Relaxed point defects in Ag2HgGeTe4 (I-42m)

Each is one defect in a periodic cell, named by the atoms that it adds and removes. Nearby atoms may have rearranged, and its site needn't be the most stable one. Unless it was free, the lattice is the bulk crystal's, which may come from another functional.

One Ag vacancy (Ag11Ge6Hg6Te24), relaxed in r2SCAN+rVV10:
47
Lattice="3.167 -9.501 -6.3102 -9.501 3.167 -6.3102 25.336 -6.334 0" pbc="T T T"
Hg 18.903 -12.543 -12.491
Te 7.99 -8.046 -11.065
Te 1.719 -8.015 -11.036
Te 17.418 -10.719 -10.898
Ag 6.296 -9.544 -9.488
Ag 9.468 -6.328 -9.502
Ag 12.687 -9.512 -9.447
Ag 3.188 -6.305 -9.43
Ag 22.09 -12.56 -9.336
Te 20.198 -11.082 -8.032
Te 17.751 -7.92 -8.033
Te 23.84 -14.134 -7.891
Te 14.189 -11.223 -7.906
Te 4.865 -7.827 -7.863
Te 11.186 -7.791 -7.895
Te 1.461 -4.837 -7.863
Te 7.798 -4.844 -7.874
Te -1.549 -1.436 -7.906
Hg 22.029 -9.582 -6.454
Hg 15.945 -9.427 -6.452
Ge 19.009 -12.677 -6.335
Ge 25.326 -12.675 -6.277
Hg 9.511 -9.509 -6.305
Ge 6.321 -6.32 -6.273
Ge 12.687 -6.326 -6.307
Ge 18.943 -6.321 -6.332
Hg 9.509 -3.171 -6.297
Ge 0.011 -0.022 -6.321
Hg 3.252 -3.289 -6.167
Te 23.788 -11.144 -4.783
Te 14.19 -7.847 -4.78
Te 20.464 -7.796 -4.762
Te 7.82 -7.829 -4.717
Te 11.224 -4.844 -4.705
Te 17.52 -4.801 -4.717
Te 1.428 -1.553 -4.716
Te 7.793 -1.493 -4.717
Te 4.72 -5.127 -4.584
Ag 6.2 -3.231 -3.298
Ag 12.799 -3.108 -3.254
Ag 15.813 -6.306 -3.165
Ag -3.162 -0.007 -3.161
Ag 9.473 -6.298 -3.13
Ag 25.344 -9.623 -3.037
Te 4.652 -1.691 -1.579
Te 23.688 -7.993 -1.542
Te 14.298 -4.692 -1.521
